Relaxed structures from a DFT study of Zr(NEt2)4 adsorbed on bare Cu(111)

They can include metastable forms and reference structures, such as a clean host or a free molecule. Learned potentials proposed many of the starting structures, and made any amorphous part.

A slab (C16Cu108H40N4Zr), relaxed in vdW-DF2 with the first 54 atoms held:
169
Lattice="13.7917 0 0 -6.8958 11.9439 0 0 0 31.629" pbc="T T F"
Cu 3.065 0 5.271
Cu 7.662 0 5.271
Cu 12.259 0 5.271
Cu 0.766 1.327 5.271
Cu 5.363 1.327 5.271
Cu 9.961 1.327 5.271
Cu -1.533 2.655 5.271
Cu 3.065 2.655 5.271
Cu 7.662 2.655 5.271
Cu 0.767 3.981 5.271
Cu 5.363 3.981 5.271
Cu 9.961 3.981 5.271
Cu -1.533 5.308 5.271
Cu 3.065 5.308 5.271
Cu 7.662 5.308 5.271
Cu -3.831 6.636 5.271
Cu 0.766 6.636 5.271
Cu 5.363 6.636 5.271
Cu -1.533 7.963 5.271
Cu 3.065 7.963 5.271
Cu 7.662 7.963 5.271
Cu -3.831 9.289 5.271
Cu 0.767 9.289 5.271
Cu 5.363 9.289 5.271
Cu -6.13 10.617 5.271
Cu -1.533 10.617 5.271
Cu 3.065 10.617 5.271
Cu 1.533 0 7.439
Cu 6.13 0 7.439
Cu 10.726 0 7.439
Cu -0.766 1.327 7.439
Cu 3.831 1.327 7.439
Cu 8.428 1.327 7.439
Cu 1.533 2.655 7.439
Cu 6.13 2.655 7.439
Cu 10.726 2.655 7.439
Cu -0.766 3.981 7.439
Cu 3.831 3.981 7.439
Cu 8.428 3.981 7.439
Cu -3.065 5.308 7.439
Cu 1.533 5.308 7.439
Cu 6.13 5.308 7.439
Cu -0.767 6.636 7.439
Cu 3.831 6.636 7.439
Cu 8.428 6.636 7.439
Cu -3.065 7.963 7.439
Cu 1.533 7.963 7.439
Cu 6.13 7.963 7.439
Cu -5.363 9.289 7.439
Cu -0.767 9.289 7.439
Cu 3.831 9.289 7.439
Cu -3.065 10.617 7.439
Cu 1.533 10.617 7.439
Cu 6.13 10.617 7.439
Cu 2.282 1.298 9.588
Cu 6.88 1.3 9.59
Cu 11.475 1.295 9.587
Cu -0.015 2.623 9.582
Cu 4.584 2.629 9.589
Cu 9.178 2.626 9.593
Cu 2.283 3.954 9.587
Cu 6.881 3.954 9.591
Cu 11.474 3.954 9.592
Cu -0.016 5.281 9.581
Cu 4.585 5.281 9.591
Cu 9.177 5.28 9.595
Cu -2.321 6.604 9.586
Cu 2.285 6.608 9.589
Cu 6.88 6.608 9.592
Cu -0.016 7.937 9.584
Cu 4.584 7.934 9.592
Cu 9.175 7.935 9.592
Cu -2.318 9.265 9.584
Cu 2.285 9.262 9.589
Cu 6.879 9.261 9.593
Cu -4.616 10.59 9.59
Cu -0.017 10.592 9.586
Cu 4.581 10.586 9.591
Cu -2.317 11.922 9.586
Cu 2.281 11.915 9.589
Cu 6.878 11.913 9.59
Cu 0.742 1.282 11.746
Cu 9.936 1.281 11.748
Cu 3.044 2.608 11.739
Cu 12.24 2.606 11.73
Cu 0.736 3.937 11.734
Cu -1.544 5.271 11.746
Cu 3.044 5.263 11.74
Cu 0.742 6.594 11.738
Cu -1.565 7.919 11.719
Cu -3.86 9.252 11.75
Cu 0.743 9.255 11.734
Cu -1.563 10.585 11.732
Cu 5.339 1.287 11.756
Cu 7.637 2.612 11.756
Cu 5.341 3.939 11.756
Cu 9.936 3.94 11.754
Cu 7.633 5.267 11.755
Cu 5.338 6.594 11.76
Cu 9.932 6.597 11.757
Cu 3.04 7.921 11.751
Cu 7.634 7.921 11.758
Cu 5.337 9.247 11.758
Cu 3.04 10.576 11.756
Cu 7.636 10.574 11.757
Cu -3.857 11.902 11.754
Cu 0.742 11.905 11.753
Cu 5.338 11.899 11.753
H 10.366 4.025 14.219
H 0.034 9.184 14.326
H 2.523 4.464 14.352
H -3.581 6.551 14.412
H -1.388 8.181 14.451
H 0.895 2.082 14.765
H -1.227 2.907 14.773
H 2.027 6.084 14.785
H -1.952 10.5 15.042
H 11.181 1.851 15.084
H 2.623 2.287 15.068
H 2.651 8.28 15.078
C -0.667 8.744 15.056
C 2.306 5.117 15.214
C 10.723 3.961 15.269
H 1.95 9.889 15.281
C 11.679 2.772 15.399
H 4.38 5.737 15.399
C -3.382 6.387 15.491
C 1.654 2.138 15.55
N -2.461 5.239 15.66
H 8.415 5.517 15.798
H -2.872 7.294 15.842
C 2.289 9 15.817
C -1.408 9.894 15.774
H 9.826 3.761 15.87
N 0.038 7.794 15.932
N 1.138 4.608 15.966
C 3.606 5.288 16.031
H 1.686 1.174 16.066
H 8.521 7.248 16.113
C 9.05 6.297 16.22
H -0.717 10.553 16.304
H 12.003 2.641 16.437
H 3.99 4.332 16.395
Zr -0.552 5.814 16.385
H 3.13 9.295 16.45
H -2.127 9.502 16.501
C 1.332 3.263 16.559
C 1.168 8.388 16.69
H 3.445 5.942 16.893
H 0.417 3.002 17.099
H 2.131 3.29 17.316
H 9.185 6.096 17.286
H 1.609 7.597 17.308
H 0.809 9.152 17.395
H -2.787 5.088 18.535
N -0.758 5.623 18.476
H -2.753 7.59 18.704
H 1.285 6.016 18.773
C -2.058 5.575 19.187
C 0.408 5.766 19.379
H 0.937 3.653 19.531
C -2.595 6.969 19.59
H -1.981 4.949 20.085
H 0.266 6.611 20.07
H -3.548 6.877 20.12
C 0.742 4.496 20.197
H -1.895 7.492 20.245
H 1.633 4.669 20.808
H -0.072 4.22 20.869

The free adsorbate (C16H40N4Zr), relaxed in rev-vdW-DF2:
61
C16H40N4Zr
Zr -0.117 0.113 0.049
C 3.112 0.49 2.816
C 2.476 1.272 1.663
N 1.834 0.436 0.661
C 2.728 -0.402 -0.138
C 3.733 0.355 -1.011
H 2.362 -0.148 3.308
H 3.931 -0.156 2.469
H 3.529 1.179 3.567
H 1.714 1.954 2.073
H 3.244 1.927 1.203
H 3.272 -1.131 0.499
H 2.1 -1.027 -0.809
H 3.215 1.045 -1.693
H 4.441 0.938 -0.405
H 4.319 -0.352 -1.616
C -2.65 -2.436 1.755
C -2.015 -2.253 0.373
N -0.605 -1.867 0.406
C 0.31 -2.95 0.754
C 0.576 -3.93 -0.394
H -3.707 -2.731 1.661
H -2.602 -1.495 2.322
H -2.138 -3.214 2.338
H -2.151 -3.179 -0.222
H -2.582 -1.474 -0.168
H -0.067 -3.514 1.631
H 1.267 -2.509 1.077
H 1.029 -3.407 -1.249
H -0.351 -4.408 -0.744
H 1.262 -4.729 -0.073
C -0.933 2.622 3.032
C -1.224 1.249 2.418
N -1.551 1.265 0.998
C -2.807 1.926 0.696
C -3.279 1.677 -0.731
H -0.158 3.151 2.457
H -1.835 3.25 3.036
H -0.592 2.522 4.073
H -2.036 0.76 3
H -0.329 0.6 2.571
H -2.733 3.021 0.86
H -3.587 1.569 1.405
H -3.441 0.603 -0.914
H -4.229 2.2 -0.915
H -2.539 2.029 -1.464
C 0.562 2.728 -1.806
C 0.233 1.554 -2.725
N -0.299 0.404 -2.004
C -0.938 -0.568 -2.885
C 0.029 -1.321 -3.806
H -0.334 3.076 -1.269
H 0.962 3.572 -2.387
H 1.322 2.451 -1.057
H -0.518 1.887 -3.475
H 1.141 1.292 -3.308
H -1.704 -0.057 -3.508
H -1.477 -1.305 -2.267
H -0.512 -2.063 -4.414
H 0.789 -1.852 -3.213
H 0.548 -0.64 -4.495

The free adsorbate (C16H40N4Zr), relaxed in vdW-DF2:
61
C16H40N4Zr
Zr -0.104 0.107 0.032
C 2.903 0.38 2.948
C 2.48 1.214 1.716
N 1.891 0.417 0.623
C 2.868 -0.368 -0.171
C 3.804 0.471 -1.071
H 2.042 -0.152 3.363
H 3.664 -0.359 2.69
H 3.317 1.028 3.725
H 1.742 1.957 2.031
H 3.347 1.787 1.358
H 3.475 -1.01 0.484
H 2.308 -1.057 -0.819
H 3.225 1.056 -1.789
H 4.417 1.159 -0.486
H 4.478 -0.186 -1.626
C -2.614 -2.45 1.867
C -2.031 -2.313 0.442
N -0.608 -1.901 0.405
C 0.339 -2.999 0.702
C 0.594 -3.946 -0.493
H -3.657 -2.777 1.824
H -2.573 -1.491 2.387
H -2.059 -3.182 2.457
H -2.168 -3.259 -0.1
H -2.625 -1.57 -0.103
H -0.014 -3.591 1.558
H 1.292 -2.56 1.013
H 1.032 -3.397 -1.33
H -0.332 -4.408 -0.843
H 1.281 -4.747 -0.208
C -0.922 2.669 3.096
C -1.241 1.286 2.485
N -1.523 1.294 1.034
C -2.771 2.003 0.7
C -3.298 1.688 -0.708
H -0.103 3.152 2.557
H -1.79 3.328 3.051
H -0.634 2.566 4.146
H -2.088 0.841 3.034
H -0.383 0.618 2.673
H -2.64 3.092 0.791
H -3.545 1.727 1.436
H -3.509 0.62 -0.819
H -4.225 2.236 -0.889
H -2.576 1.967 -1.477
C 0.555 2.777 -1.93
C 0.258 1.547 -2.808
N -0.301 0.406 -2.049
C -0.973 -0.576 -2.926
C -0.021 -1.378 -3.843
H -0.355 3.147 -1.45
H 0.97 3.582 -2.541
H 1.285 2.546 -1.149
H -0.463 1.84 -3.587
H 1.18 1.263 -3.34
H -1.718 -0.059 -3.552
H -1.525 -1.283 -2.3
H -0.584 -2.108 -4.432
H 0.72 -1.916 -3.246
H 0.511 -0.725 -4.539
